Relaxed structures from a DFT study of atomic H adsorbed on Si-terminated CoSi2(111) precovered with 6.3 I per nm²

They can include metastable forms and reference structures, such as a clean host or a free molecule. Learned potentials proposed many of the starting structures, and made any amorphous part.

A slab (Co36HI7Si72), relaxed in rev-vdW-DF2 with the first 54 atoms held:
116
Lattice="11.3475 0 0 -5.6737 9.8272 0 0 0 27.5" pbc="T T F"
Si 0 2.184 6
Si 3.783 2.184 6
Si 7.565 2.184 6
Si -1.891 5.46 6
Si 1.891 5.46 6
Si 5.674 5.46 6
Si -3.782 8.735 6
Si 0 8.735 6
Si 3.783 8.735 6
Co 1.891 1.092 6.772
Co 5.674 1.092 6.772
Co 9.456 1.092 6.772
Co 0 4.368 6.772
Co 3.783 4.368 6.772
Co 7.565 4.368 6.772
Co -1.891 7.643 6.772
Co 1.891 7.643 6.772
Co 5.674 7.643 6.772
Si 0 0 7.544
Si 3.783 0 7.544
Si 7.565 0 7.544
Si -1.891 3.276 7.544
Si 1.891 3.276 7.544
Si 5.674 3.276 7.544
Si -3.783 6.552 7.544
Si 0 6.552 7.544
Si 3.783 6.552 7.544
Si 1.891 1.092 9.088
Si 5.674 1.092 9.088
Si 9.456 1.092 9.088
Si 0 4.368 9.088
Si 3.783 4.368 9.088
Si 7.565 4.368 9.088
Si -1.891 7.643 9.088
Si 1.891 7.643 9.088
Si 5.674 7.643 9.088
Co 0 0 9.861
Co 3.783 0 9.861
Co 7.565 0 9.861
Co -1.891 3.276 9.861
Co 1.891 3.276 9.861
Co 5.674 3.276 9.861
Co -3.783 6.552 9.861
Co 0 6.552 9.861
Co 3.783 6.552 9.861
Si 0 2.184 10.633
Si 3.783 2.184 10.633
Si 7.565 2.184 10.633
Si -1.891 5.46 10.633
Si 1.891 5.46 10.633
Si 5.674 5.46 10.633
Si -3.782 8.735 10.633
Si 0 8.735 10.633
Si 3.783 8.735 10.633
Si -0.003 0.018 12.181
Si 7.558 0.013 12.178
Si 1.874 3.259 12.175
Si 5.683 3.259 12.173
Si 9.453 3.272 12.188
Si -3.768 6.555 12.171
Si -0.021 6.553 12.172
Si 3.771 6.562 12.169
Si -1.886 9.822 12.16
Co 3.784 2.156 12.94
Co 1.863 5.45 12.924
Co 5.687 5.457 12.905
Co -3.767 8.751 12.939
Co -0.007 2.185 13.018
Co 7.567 2.179 13.008
Co -1.898 5.458 12.993
Co -0.008 8.739 12.959
Co 3.771 8.759 12.956
Si 3.777 4.369 13.596
Si 5.673 7.645 13.626
Si 1.891 1.098 13.727
Si 5.675 1.088 13.732
Si 7.548 4.367 13.735
Si -1.899 7.645 13.721
Si 1.888 7.634 13.682
Si 9.452 1.099 13.78
Si -0.013 4.375 13.756
Si 3.798 2.201 15.193
Si 1.891 5.458 15.194
Si 5.634 5.508 15.18
Si -0.015 8.718 15.213
Si 3.722 8.717 15.238
Si -3.813 8.757 15.197
Si 0.022 2.189 15.307
Si 7.544 2.189 15.3
Si -1.93 5.469 15.271
Co 3.771 4.399 15.86
Co 5.636 7.671 15.91
Co 1.877 7.614 16.041
Co 1.927 1.123 16.125
Co 5.671 1.062 16.134
Co -0.025 4.417 16.142
Co 7.482 4.392 16.093
Co -1.934 7.663 16.109
Co 9.473 1.121 16.174
Si 3.778 0.008 16.496
Si 1.99 3.335 16.6
Si 5.555 3.349 16.584
Si 9.43 3.318 16.608
Si 0.013 6.592 16.607
Si 7.451 6.619 16.562
Si 1.872 9.76 16.618
Si 5.665 9.759 16.591
Si 3.82 6.529 16.757
H 1.448 7.263 17.493
I 1.467 0.454 18.713
I 8.918 0.486 18.745
I 5.216 1.751 18.705
I 0.721 4.215 18.716
I 8.082 4.317 18.709
I -1.282 7.648 18.735
I 4.201 6.358 19.29

A slab (Co36HI7Si72), relaxed in rev-vdW-DF2 with the first 54 atoms held:
116
Lattice="11.3475 0 0 -5.6737 9.8272 0 0 0 27.5" pbc="T T F"
Si 0 2.184 6
Si 3.783 2.184 6
Si 7.565 2.184 6
Si -1.891 5.46 6
Si 1.891 5.46 6
Si 5.674 5.46 6
Si -3.782 8.735 6
Si 0 8.735 6
Si 3.783 8.735 6
Co 1.891 1.092 6.772
Co 5.674 1.092 6.772
Co 9.456 1.092 6.772
Co 0 4.368 6.772
Co 3.783 4.368 6.772
Co 7.565 4.368 6.772
Co -1.891 7.643 6.772
Co 1.891 7.643 6.772
Co 5.674 7.643 6.772
Si 0 0 7.544
Si 3.783 0 7.544
Si 7.565 0 7.544
Si -1.891 3.276 7.544
Si 1.891 3.276 7.544
Si 5.674 3.276 7.544
Si -3.783 6.552 7.544
Si 0 6.552 7.544
Si 3.783 6.552 7.544
Si 1.891 1.092 9.088
Si 5.674 1.092 9.088
Si 9.456 1.092 9.088
Si 0 4.368 9.088
Si 3.783 4.368 9.088
Si 7.565 4.368 9.088
Si -1.891 7.643 9.088
Si 1.891 7.643 9.088
Si 5.674 7.643 9.088
Co 0 0 9.861
Co 3.783 0 9.861
Co 7.565 0 9.861
Co -1.891 3.276 9.861
Co 1.891 3.276 9.861
Co 5.674 3.276 9.861
Co -3.783 6.552 9.861
Co 0 6.552 9.861
Co 3.783 6.552 9.861
Si 0 2.184 10.633
Si 3.783 2.184 10.633
Si 7.565 2.184 10.633
Si -1.891 5.46 10.633
Si 1.891 5.46 10.633
Si 5.674 5.46 10.633
Si -3.782 8.735 10.633
Si 0 8.735 10.633
Si 3.783 8.735 10.633
Si 3.762 0.001 12.165
Si -1.886 3.296 12.164
Si 1.868 3.297 12.165
Si 5.676 3.302 12.167
Si -0.002 6.538 12.167
Si 3.781 6.563 12.178
Si 7.543 6.556 12.173
Si 1.901 9.816 12.173
Si 5.66 9.823 12.177
Co 3.765 2.215 12.905
Co 7.587 2.193 12.928
Co -0.008 8.712 12.925
Co -0.011 2.192 12.964
Co -1.905 5.473 12.977
Co 1.89 5.465 12.992
Co 5.665 5.47 13.015
Co -3.801 8.731 12.974
Co 3.784 8.737 13.015
Si 5.664 1.1 13.577
Si 1.892 1.1 13.68
Si 9.457 1.095 13.725
Si -0.012 4.381 13.71
Si 3.772 4.378 13.732
Si 7.554 4.363 13.711
Si -1.908 7.657 13.707
Si 1.884 7.655 13.729
Si 5.666 7.647 13.772
Si 3.783 2.22 15.147
Si 0.011 2.206 15.219
Si 7.558 2.157 15.177
Si -1.946 5.499 15.234
Si -0.044 8.742 15.172
Si -3.803 8.788 15.241
Si 5.666 5.435 15.294
Si 1.896 5.46 15.264
Si 3.764 8.755 15.302
Co 5.641 1.092 15.841
Co 1.906 1.133 16.05
Co 9.464 1.115 16.124
Co 7.54 4.311 16.097
Co -0.054 4.418 16.085
Co 3.745 4.351 16.144
Co -1.936 7.695 16.105
Co 1.83 7.689 16.107
Co 5.662 7.633 16.17
Si 9.442 3.279 16.477
Si -0.051 6.587 16.495
Si 0.034 0.076 16.618
Si 3.83 0.11 16.597
Si 7.435 0.063 16.581
Si 5.672 3.151 16.583
Si 1.846 3.261 16.603
Si 3.754 6.54 16.608
Si 7.563 6.548 16.582
H 2.519 0.935 17.485
I 8.611 1.138 18.711
I 4.28 3.693 18.738
I 0.327 3.766 18.737
I 7.85 5.01 18.697
I 2.286 7.145 18.718
I -1.511 8.388 18.741
I 5.9 8.468 18.768

A slab (Co36HI7Si72), relaxed in rev-vdW-DF2 with the first 54 atoms held:
116
Lattice="11.3475 0 0 -5.6737 9.8272 0 0 0 27.5" pbc="T T F"
Si 0 2.184 6
Si 3.783 2.184 6
Si 7.565 2.184 6
Si -1.891 5.46 6
Si 1.891 5.46 6
Si 5.674 5.46 6
Si -3.782 8.735 6
Si 0 8.735 6
Si 3.783 8.735 6
Co 1.891 1.092 6.772
Co 5.674 1.092 6.772
Co 9.456 1.092 6.772
Co 0 4.368 6.772
Co 3.783 4.368 6.772
Co 7.565 4.368 6.772
Co -1.891 7.643 6.772
Co 1.891 7.643 6.772
Co 5.674 7.643 6.772
Si 0 0 7.544
Si 3.783 0 7.544
Si 7.565 0 7.544
Si -1.891 3.276 7.544
Si 1.891 3.276 7.544
Si 5.674 3.276 7.544
Si -3.783 6.552 7.544
Si 0 6.552 7.544
Si 3.783 6.552 7.544
Si 1.891 1.092 9.088
Si 5.674 1.092 9.088
Si 9.456 1.092 9.088
Si 0 4.368 9.088
Si 3.783 4.368 9.088
Si 7.565 4.368 9.088
Si -1.891 7.643 9.088
Si 1.891 7.643 9.088
Si 5.674 7.643 9.088
Co 0 0 9.861
Co 3.783 0 9.861
Co 7.565 0 9.861
Co -1.891 3.276 9.861
Co 1.891 3.276 9.861
Co 5.674 3.276 9.861
Co -3.783 6.552 9.861
Co 0 6.552 9.861
Co 3.783 6.552 9.861
Si 0 2.184 10.633
Si 3.783 2.184 10.633
Si 7.565 2.184 10.633
Si -1.891 5.46 10.633
Si 1.891 5.46 10.633
Si 5.674 5.46 10.633
Si -3.782 8.735 10.633
Si 0 8.735 10.633
Si 3.783 8.735 10.633
Si -1.883 3.29 12.172
Si 1.891 3.283 12.158
Si 5.663 3.287 12.171
Si -0.006 6.537 12.172
Si 3.787 6.537 12.177
Si 7.562 6.552 12.19
Si -5.666 9.825 12.176
Si -1.908 9.82 12.177
Si 1.889 9.822 12.172
Co 0.02 2.196 12.944
Co 3.764 2.19 12.946
Co 7.564 2.204 12.921
Co -0.016 8.714 12.93
Co 3.793 8.717 12.939
Co 1.891 5.449 12.957
Co -1.887 5.461 12.995
Co 5.671 5.454 12.996
Co -3.792 8.736 13.002
Si 5.675 1.089 13.631
Si 9.453 1.089 13.625
Si 1.883 1.095 13.729
Si 0.004 4.37 13.726
Si 3.777 4.362 13.723
Si 7.568 4.367 13.738
Si -1.9 7.65 13.747
Si 1.887 7.649 13.68
Si 5.662 7.635 13.754
Si -0.031 2.205 15.202
Si 3.772 2.16 15.203
Si 7.534 2.169 15.202
Si 1.896 5.473 15.211
Si 0.021 8.741 15.201
Si 3.745 8.766 15.225
Si -1.879 5.443 15.27
Si 5.645 5.423 15.277
Si -3.812 8.782 15.287
Co 5.678 1.073 15.914
Co 9.427 1.099 15.901
Co 1.883 7.668 16.036
Co 1.841 1.119 16.13
Co 3.773 4.325 16.115
Co 0.024 4.407 16.139
Co 7.592 4.369 16.112
Co 5.642 7.609 16.128
Co -1.912 7.685 16.12
Si 1.879 3.28 16.497
Si 7.556 6.553 16.494
Si 3.852 0.063 16.599
Si 11.243 0.067 16.629
Si 5.657 3.166 16.635
Si 9.447 3.18 16.596
Si 0.031 6.589 16.615
Si 3.721 6.575 16.585
Si 7.57 0.058 16.783
H 1.344 7.385 17.478
I 2.659 1.139 18.722
I -0.384 3.679 18.718
I 7.045 4.109 18.72
I 3.352 5.052 18.711
I -1.431 7.359 18.735
I 5.631 8.253 18.724
I 7.562 0.094 19.346

A slab (Co36HI7Si72), relaxed in rev-vdW-DF2 with the first 54 atoms held:
116
Lattice="11.3475 0 0 -5.6737 9.8272 0 0 0 27.5" pbc="T T F"
Si 0 2.184 6
Si 3.783 2.184 6
Si 7.565 2.184 6
Si -1.891 5.46 6
Si 1.891 5.46 6
Si 5.674 5.46 6
Si -3.782 8.735 6
Si 0 8.735 6
Si 3.783 8.735 6
Co 1.891 1.092 6.772
Co 5.674 1.092 6.772
Co 9.456 1.092 6.772
Co 0 4.368 6.772
Co 3.783 4.368 6.772
Co 7.565 4.368 6.772
Co -1.891 7.643 6.772
Co 1.891 7.643 6.772
Co 5.674 7.643 6.772
Si 0 0 7.544
Si 3.783 0 7.544
Si 7.565 0 7.544
Si -1.891 3.276 7.544
Si 1.891 3.276 7.544
Si 5.674 3.276 7.544
Si -3.783 6.552 7.544
Si 0 6.552 7.544
Si 3.783 6.552 7.544
Si 1.891 1.092 9.088
Si 5.674 1.092 9.088
Si 9.456 1.092 9.088
Si 0 4.368 9.088
Si 3.783 4.368 9.088
Si 7.565 4.368 9.088
Si -1.891 7.643 9.088
Si 1.891 7.643 9.088
Si 5.674 7.643 9.088
Co 0 0 9.861
Co 3.783 0 9.861
Co 7.565 0 9.861
Co -1.891 3.276 9.861
Co 1.891 3.276 9.861
Co 5.674 3.276 9.861
Co -3.783 6.552 9.861
Co 0 6.552 9.861
Co 3.783 6.552 9.861
Si 0 2.184 10.633
Si 3.783 2.184 10.633
Si 7.565 2.184 10.633
Si -1.891 5.46 10.633
Si 1.891 5.46 10.633
Si 5.674 5.46 10.633
Si -3.782 8.735 10.633
Si 0 8.735 10.633
Si 3.783 8.735 10.633
Si 3.784 0.024 12.169
Si 7.568 0.021 12.161
Si 11.323 0.018 12.166
Si 1.89 3.286 12.178
Si 5.654 3.278 12.173
Si 9.454 3.263 12.165
Si 0.008 6.54 12.171
Si 3.769 6.545 12.174
Si 7.544 6.549 12.167
Co -1.902 5.437 12.926
Co 0.024 8.744 12.93
Co -3.804 8.762 12.913
Co -0.001 2.188 12.988
Co 3.774 2.193 13.016
Co 7.553 2.195 12.978
Co 1.891 5.46 13.014
Co 5.654 5.451 12.976
Co 3.766 8.742 12.956
Si -1.9 7.65 13.572
Si 1.88 1.101 13.73
Si 5.663 1.087 13.711
Si 9.446 1.102 13.708
Si -0.012 4.379 13.725
Si 7.549 4.378 13.709
Si 1.892 7.644 13.726
Si 5.669 7.649 13.678
Si 3.773 4.37 13.777
Si 7.517 2.217 15.235
Si -1.949 5.475 15.18
Si 5.659 5.507 15.242
Si 0.005 8.71 15.178
Si -3.794 8.769 15.163
Si 3.782 8.755 15.203
Si 0.004 2.187 15.258
Si 3.784 2.162 15.296
Si 1.867 5.475 15.297
Co -1.912 7.653 15.83
Co 5.66 1.033 16.101
Co 1.862 1.088 16.136
Co 9.417 1.126 16.085
Co -0.065 4.417 16.095
Co 7.529 4.405 16.107
Co 1.915 7.659 16.142
Co 5.682 7.681 16.054
Co 3.775 4.362 16.184
Si 9.412 3.299 16.499
Si 1.887 9.826 16.484
Si 1.856 3.272 16.602
Si 5.678 3.268 16.588
Si -0.127 6.615 16.574
Si 3.82 6.613 16.63
Si -3.737 6.677 16.595
Si -1.888 9.708 16.58
Si 5.652 9.809 16.599
H 5.223 7.465 17.506
I 2.386 0.427 18.733
I 9.774 0.477 18.739
I 5.978 1.732 18.704
I 0.329 3.857 18.708
I 1.029 7.674 18.715
I 3.934 5.111 18.783
I 7.874 5.226 18.755

A slab (Co36HI7Si72), relaxed in rev-vdW-DF2 with the first 54 atoms held:
116
Lattice="11.3475 0 0 -5.6737 9.8272 0 0 0 27.5" pbc="T T F"
Si 0 2.184 6
Si 3.783 2.184 6
Si 7.565 2.184 6
Si -1.891 5.46 6
Si 1.891 5.46 6
Si 5.674 5.46 6
Si -3.782 8.735 6
Si 0 8.735 6
Si 3.783 8.735 6
Co 1.891 1.092 6.772
Co 5.674 1.092 6.772
Co 9.456 1.092 6.772
Co 0 4.368 6.772
Co 3.783 4.368 6.772
Co 7.565 4.368 6.772
Co -1.891 7.643 6.772
Co 1.891 7.643 6.772
Co 5.674 7.643 6.772
Si 0 0 7.544
Si 3.783 0 7.544
Si 7.565 0 7.544
Si -1.891 3.276 7.544
Si 1.891 3.276 7.544
Si 5.674 3.276 7.544
Si -3.783 6.552 7.544
Si 0 6.552 7.544
Si 3.783 6.552 7.544
Si 1.891 1.092 9.088
Si 5.674 1.092 9.088
Si 9.456 1.092 9.088
Si 0 4.368 9.088
Si 3.783 4.368 9.088
Si 7.565 4.368 9.088
Si -1.891 7.643 9.088
Si 1.891 7.643 9.088
Si 5.674 7.643 9.088
Co 0 0 9.861
Co 3.783 0 9.861
Co 7.565 0 9.861
Co -1.891 3.276 9.861
Co 1.891 3.276 9.861
Co 5.674 3.276 9.861
Co -3.783 6.552 9.861
Co 0 6.552 9.861
Co 3.783 6.552 9.861
Si 0 2.184 10.633
Si 3.783 2.184 10.633
Si 7.565 2.184 10.633
Si -1.891 5.46 10.633
Si 1.891 5.46 10.633
Si 5.674 5.46 10.633
Si -3.782 8.735 10.633
Si 0 8.735 10.633
Si 3.783 8.735 10.633
Si 7.566 0 12.184
Si 1.892 3.261 12.171
Si 5.686 3.273 12.178
Si 9.446 3.27 12.18
Si -3.782 6.571 12.164
Si -0.009 6.563 12.174
Si 3.795 6.565 12.174
Si -1.888 9.819 12.172
Si 5.672 9.82 12.175
Co 3.8 2.169 12.94
Co -1.913 5.472 12.945
Co 1.894 5.463 12.908
Co 5.698 5.473 12.943
Co -0.007 2.168 12.952
Co 7.565 2.177 12.998
Co -3.782 8.738 12.965
Co -0.001 8.737 12.983
Co 3.786 8.74 12.983
Si -0.001 4.372 13.637
Si 3.783 4.37 13.635
Si 1.896 1.103 13.705
Si 7.562 4.363 13.723
Si 1.892 7.635 13.713
Si -1.898 7.654 13.725
Si 5.676 7.652 13.723
Si 5.673 1.087 13.754
Si 9.457 1.09 13.754
Si 0.015 2.216 15.234
Si 3.766 2.209 15.208
Si 1.878 5.425 15.19
Si -1.923 5.489 15.206
Si 5.669 5.484 15.203
Si -3.8 8.782 15.227
Si 7.547 2.204 15.282
Si -0.01 8.723 15.258
Si 3.776 8.734 15.262
Co -0.025 4.386 15.92
Co 3.768 4.368 15.922
Co 1.88 7.589 16.05
Co 1.885 1.145 16.082
Co 5.65 1.059 16.139
Co 9.438 1.073 16.125
Co 7.545 4.347 16.099
Co 5.668 7.643 16.106
Co -1.927 7.651 16.109
Si 7.545 6.548 16.549
Si 3.73 0.037 16.607
Si 0.026 0.056 16.601
Si -1.84 3.329 16.581
Si 5.588 3.324 16.582
Si -0.022 6.466 16.559
Si 3.775 6.454 16.562
Si 1.878 9.789 16.592
Si 1.863 3.36 16.79
H 2.472 0.923 17.517
I 5.491 1.821 18.708
I 9.582 1.84 18.708
I 7.531 5.046 18.685
I 1.936 8.101 18.696
I -1.83 8.253 18.723
I 5.716 8.357 18.716
I 1.851 3.685 19.332

A slab (Co36I7Si72), relaxed in rev-vdW-DF2 with the first 54 atoms held:
115
Lattice="11.3475 0 0 -5.6737 9.8272 0 0 0 27.5" pbc="T T F"
Si 0 2.184 6
Si 3.783 2.184 6
Si 7.565 2.184 6
Si -1.891 5.46 6
Si 1.891 5.46 6
Si 5.674 5.46 6
Si -3.782 8.735 6
Si 0 8.735 6
Si 3.783 8.735 6
Co 1.891 1.092 6.772
Co 5.674 1.092 6.772
Co 9.456 1.092 6.772
Co 0 4.368 6.772
Co 3.783 4.368 6.772
Co 7.565 4.368 6.772
Co -1.891 7.643 6.772
Co 1.891 7.643 6.772
Co 5.674 7.643 6.772
Si 0 0 7.544
Si 3.783 0 7.544
Si 7.565 0 7.544
Si -1.891 3.276 7.544
Si 1.891 3.276 7.544
Si 5.674 3.276 7.544
Si -3.783 6.552 7.544
Si 0 6.552 7.544
Si 3.783 6.552 7.544
Si 1.891 1.092 9.088
Si 5.674 1.092 9.088
Si 9.456 1.092 9.088
Si 0 4.368 9.088
Si 3.783 4.368 9.088
Si 7.565 4.368 9.088
Si -1.891 7.643 9.088
Si 1.891 7.643 9.088
Si 5.674 7.643 9.088
Co 0 0 9.861
Co 3.783 0 9.861
Co 7.565 0 9.861
Co -1.891 3.276 9.861
Co 1.891 3.276 9.861
Co 5.674 3.276 9.861
Co -3.783 6.552 9.861
Co 0 6.552 9.861
Co 3.783 6.552 9.861
Si 0 2.184 10.633
Si 3.783 2.184 10.633
Si 7.565 2.184 10.633
Si -1.891 5.46 10.633
Si 1.891 5.46 10.633
Si 5.674 5.46 10.633
Si -3.782 8.735 10.633
Si 0 8.735 10.633
Si 3.783 8.735 10.633
Si 0.01 0.017 12.18
Si 7.564 0.013 12.179
Si 1.88 3.249 12.176
Si -1.888 3.268 12.193
Si 5.69 3.255 12.177
Si -0.015 6.547 12.177
Si -3.761 6.55 12.176
Si 3.78 6.558 12.168
Si -1.887 9.822 12.159
Co 3.789 2.152 12.943
Co 1.87 5.439 12.918
Co 5.695 5.452 12.911
Co -3.762 8.746 12.94
Co -0.012 8.742 12.945
Co 3.787 8.765 12.943
Co -0.001 2.18 13.019
Co 7.573 2.176 13.012
Co -1.891 5.454 12.996
Si 3.783 4.364 13.598
Si 1.893 7.636 13.632
Si 5.678 7.642 13.629
Si 1.896 1.093 13.732
Si 5.681 1.085 13.736
Si 7.557 4.364 13.745
Si -1.895 7.641 13.725
Si 9.459 1.101 13.786
Si -0.008 4.368 13.76
Si 3.801 2.191 15.199
Si 1.898 5.452 15.202
Si 5.633 5.504 15.194
Si -3.809 8.748 15.2
Si -0.008 8.71 15.205
Si 3.739 8.733 15.226
Si 0.025 2.179 15.312
Si 7.549 2.172 15.309
Si -1.903 5.472 15.284
Co 3.777 4.386 15.861
Co 1.89 7.614 15.913
Co 5.635 7.663 15.913
Co 1.931 1.11 16.13
Co 5.674 1.054 16.134
Co -0.02 4.397 16.141
Co 7.491 4.387 16.094
Co -1.935 7.656 16.112
Co 9.475 1.115 16.189
Si -1.889 9.822 16.499
Si 1.992 3.327 16.609
Si 5.565 3.338 16.583
Si 9.43 3.314 16.612
Si 0.07 6.607 16.617
Si 7.456 6.614 16.569
Si 1.863 9.703 16.643
Si 5.667 9.75 16.604
Si 3.774 6.54 16.748
I 1.494 0.437 18.717
I 5.237 1.754 18.704
I 0.705 4.182 18.726
I 8.077 4.355 18.713
I -1.224 7.667 18.727
I 8.948 0.515 18.753
I 4.135 6.365 19.28
